Relaxed structures: P63/mmc YCuO2(10-10) on R-3m NaErS2(0001)

2 cells of YCuO2(10-10) on 6 of NaErS2(0001), with [1-210] along [1-100]; the film is strained by +3.5% and −3.7% in the plane and −0.2% along its normal. The learned potential PET-MAD placed the film on the substrate, for up to three pairs of terminations. DFT then relaxed up to 6 Å on each side of the interface, with the rest of the substrate held and the rest of the film rigid, and the same atoms of each slab alone.

The interface (24 Cu, 18 Er, 18 Na, 48 O, 36 S and 24 Y atoms), relaxed in r2SCAN+rVV10:
168
Lattice="-5.871 -3.3896 0 5.871 -10.1688 0 0 0 51.2" pbc="T T F"
Na 1.93 -10.184 6.543
Na -0.027 -6.795 6.543
Na -1.984 -3.405 6.543
S 1.95 -7.913 7.908
S -0.007 -4.523 7.908
S -1.964 -1.134 7.908
S 0.001 -11.296 7.963
S -1.956 -7.907 7.963
S -3.913 -4.517 7.963
Er 3.928 -9.033 9.443
Er 1.971 -5.643 9.443
Er 0.014 -2.253 9.443
Er 1.934 -12.44 9.492
Er -0.023 -9.05 9.492
Er -1.98 -5.661 9.492
S 1.974 -10.157 10.995
S 0.017 -6.767 10.995
S 3.894 -6.79 10.999
S -1.94 -3.377 10.995
S 1.937 -3.4 10.999
S -0.02 -0.01 10.999
Na 0 -11.299 12.778
Na -1.957 -7.909 12.778
Na 1.957 -7.909 12.778
Na -3.914 -4.52 12.778
Na 0 -4.519 12.778
Na -1.957 -1.13 12.778
S 0 -9.039 14.553
S 3.914 -9.039 14.553
S -1.957 -5.649 14.553
S 1.957 -5.649 14.553
S -3.914 -2.26 14.553
S 0 -2.26 14.553
Er 1.957 -10.169 16.051
Er 0 -6.779 16.051
Er 3.914 -6.779 16.051
Er -1.957 -3.39 16.051
Er 1.957 -3.39 16.051
Er 0 0 16.051
S 0 -11.299 17.548
S -1.957 -7.909 17.548
S 1.957 -7.909 17.548
S -3.914 -4.52 17.548
S 0 -4.519 17.548
S -1.957 -1.13 17.548
Na 0 -9.039 19.323
Na 3.914 -9.039 19.323
Na -1.957 -5.649 19.323
Na 1.957 -5.649 19.323
Na -3.914 -2.26 19.323
Na 0 -2.26 19.323
S -1.943 -10.154 21.09
S 1.955 -10.194 21.113
S -0.028 -6.759 21.113
S -3.917 -6.742 21.14
S -5.847 -3.4 21.14
S -1.98 -3.396 21.163
Er -0.028 -11.309 22.624
Er 3.931 -11.277 22.632
Er -1.988 -7.916 22.624
Er 1.974 -7.892 22.569
Er 0.021 -4.505 22.632
Er -3.933 -4.522 22.684
S -0.023 -9.042 24.051
S 3.913 -9.02 24.075
S 1.966 -5.649 24.075
S 1.945 -12.41 24.206
S -1.956 -5.653 24.205
S 0.002 -2.252 24.163
Na 1.924 -10.039 25.461
Na 0.08 -6.851 25.464
Na -1.935 -3.363 25.536
O -0.644 -11.44 27.694
Cu -1.546 -9.876 27.685
O 2.235 -9.791 27.66
O -2.449 -8.313 27.694
O 0.424 -6.649 27.665
Cu 1.333 -8.218 27.833
Y 4.212 -9.72 28.52
Y 1.467 -4.962 28.517
Y 1.282 -11.502 28.574
Y -1.539 -6.613 28.57
O -3.623 -6.402 29.527
O -0.649 -4.68 29.505
O -5.454 -3.238 29.535
O -2.473 -1.522 29.514
Cu -4.546 -4.825 29.611
Cu -1.554 -3.097 29.568
Cu -0.101 -9.035 30.504
O 3.735 -8.946 30.542
Cu 2.804 -7.356 30.51
O 1.895 -5.754 30.543
O 0.813 -10.643 30.554
O -1.035 -7.438 30.556
Y 2.847 -10.778 31.55
Y -0.136 -5.606 31.547
Y -0.106 -12.461 31.556
Y -3.072 -7.318 31.554
O -2.138 -5.541 32.583
Cu -3.06 -3.961 32.584
O 0.801 -3.844 32.589
O -3.971 -2.374 32.586
Cu -0.108 -2.257 32.584
O -1.03 -0.677 32.591
O -0.669 -11.486 33.554
Cu -1.585 -9.887 33.557
O 2.266 -9.791 33.554
O -2.501 -8.289 33.554
Cu 1.351 -8.192 33.557
O 0.434 -6.594 33.554
Y 1.351 -11.583 34.584
Y 4.287 -9.888 34.584
Y -1.585 -6.498 34.584
Y 1.351 -4.803 34.584
O -3.605 -6.4 35.614
Cu -4.52 -4.802 35.611
O -0.67 -4.705 35.614
O -5.436 -3.204 35.614
Cu -1.584 -3.107 35.611
O -2.5 -1.509 35.614
O 0.799 -10.638 36.595
Cu -0.117 -9.04 36.598
O 3.734 -8.943 36.595
O -1.033 -7.441 36.595
Cu 2.818 -7.345 36.598
O 1.902 -5.747 36.595
Y -0.116 -12.43 37.625
Y 2.819 -10.735 37.625
Y -3.053 -7.346 37.625
Y -0.117 -5.651 37.625
O -2.138 -5.553 38.655
Cu -3.052 -3.954 38.651
O 0.798 -3.858 38.655
O -3.968 -2.356 38.654
Cu -0.117 -2.26 38.651
O -1.032 -0.661 38.654
O -0.669 -11.486 39.636
Cu -1.585 -9.887 39.638
O 2.266 -9.791 39.636
O -2.501 -8.289 39.635
Cu 1.351 -8.192 39.638
O 0.434 -6.594 39.635
Y 1.33 -11.553 40.668
Y 4.265 -9.858 40.668
Y -1.563 -6.528 40.669
Y 1.372 -4.833 40.669
O -3.598 -6.394 41.663
Cu -4.52 -4.802 41.687
O -0.662 -4.7 41.663
O -5.443 -3.21 41.662
Cu -1.585 -3.107 41.687
O -2.508 -1.515 41.662
Cu -0.114 -9.038 42.601
Cu 2.822 -7.343 42.601
O 0.799 -10.63 42.702
O 3.734 -8.935 42.702
O -1.032 -7.448 42.704
O 1.904 -5.753 42.704
Y -0.029 -12.588 43.676
Y 2.906 -10.893 43.676
Y -3.14 -7.187 43.676
Y -0.204 -5.492 43.676
Cu -3.049 -3.952 44.528
Cu -0.113 -2.258 44.528
O -2.144 -5.523 44.587
O 0.791 -3.828 44.587
O -3.961 -2.387 44.587
O -1.026 -0.693 44.587

The strained slab of P63/mmc YCuO2(10-10) alone (24 Cu, 48 O and 24 Y atoms), relaxed in r2SCAN+rVV10:
96
Lattice="-5.871 -3.3896 0 5.871 -10.1688 0 0 0 30.24" pbc="T T F"
O -0.685 -11.447 6.64
O 2.251 -9.755 6.638
O -2.495 -8.308 6.638
O 0.44 -6.617 6.641
Cu -1.589 -9.877 6.703
Cu 1.344 -8.187 6.703
Y 1.239 -11.391 7.569
Y 4.175 -9.698 7.568
Y -1.486 -6.668 7.567
Y 1.453 -4.978 7.568
O -3.608 -6.384 8.522
O -0.67 -4.689 8.522
O -5.445 -3.205 8.522
O -2.51 -1.51 8.523
Cu -4.527 -4.795 8.605
Cu -1.589 -3.099 8.606
O 0.795 -10.624 9.586
Cu -0.123 -9.03 9.566
O 3.731 -8.931 9.586
O -1.042 -7.437 9.585
Cu 2.813 -7.337 9.57
O 1.895 -5.743 9.587
Y -0.096 -12.471 10.565
Y 2.84 -10.776 10.565
Y -3.086 -7.285 10.565
Y -0.15 -5.592 10.565
O -2.144 -5.528 11.606
Cu -3.058 -3.947 11.595
O 0.791 -3.833 11.606
O -3.973 -2.366 11.606
Cu -0.123 -2.252 11.596
O -1.038 -0.671 11.606
O -0.675 -11.477 12.569
Cu -1.591 -9.878 12.572
O 2.26 -9.782 12.569
O -2.507 -8.28 12.569
Cu 1.344 -8.184 12.572
O 0.428 -6.585 12.569
Y 1.345 -11.574 13.598
Y 4.281 -9.879 13.598
Y -1.591 -6.49 13.598
Y 1.344 -4.795 13.598
O -3.612 -6.391 14.629
Cu -4.526 -4.793 14.625
O -0.676 -4.697 14.629
O -5.442 -3.195 14.628
Cu -1.591 -3.098 14.625
O -2.506 -1.5 14.628
O 0.792 -10.63 15.609
Cu -0.123 -9.031 15.612
O 3.728 -8.935 15.609
O -1.04 -7.433 15.609
Cu 2.812 -7.336 15.612
O 1.896 -5.738 15.609
Y -0.123 -12.422 16.639
Y 2.813 -10.727 16.639
Y -3.059 -7.337 16.639
Y -0.123 -5.642 16.639
O -2.144 -5.544 17.669
Cu -3.058 -3.946 17.666
O 0.791 -3.849 17.669
O -3.974 -2.348 17.669
Cu -0.123 -2.251 17.666
O -1.039 -0.653 17.669
O -0.675 -11.477 18.65
O 2.26 -9.782 18.65
O -2.507 -8.28 18.65
O 0.428 -6.585 18.65
Cu -1.591 -9.878 18.652
Cu 1.344 -8.184 18.652
Y 1.323 -11.544 19.682
Y 4.259 -9.849 19.682
Y -1.569 -6.52 19.683
Y 1.366 -4.825 19.683
O -3.604 -6.386 20.677
Cu -4.526 -4.793 20.701
O -0.669 -4.691 20.677
O -5.45 -3.202 20.676
Cu -1.591 -3.099 20.701
O -2.514 -1.507 20.676
Cu -0.12 -9.029 21.616
Cu 2.815 -7.334 21.616
O 0.792 -10.622 21.716
O 3.728 -8.927 21.716
O -1.038 -7.439 21.718
O 1.897 -5.745 21.718
Y -0.036 -12.58 22.69
Y 2.9 -10.885 22.69
Y -3.146 -7.178 22.69
Y -0.21 -5.483 22.69
Cu -3.055 -3.944 23.542
Cu -0.12 -2.249 23.542
O -2.15 -5.515 23.601
O 0.785 -3.82 23.601
O -3.967 -2.379 23.601
O -1.032 -0.684 23.601
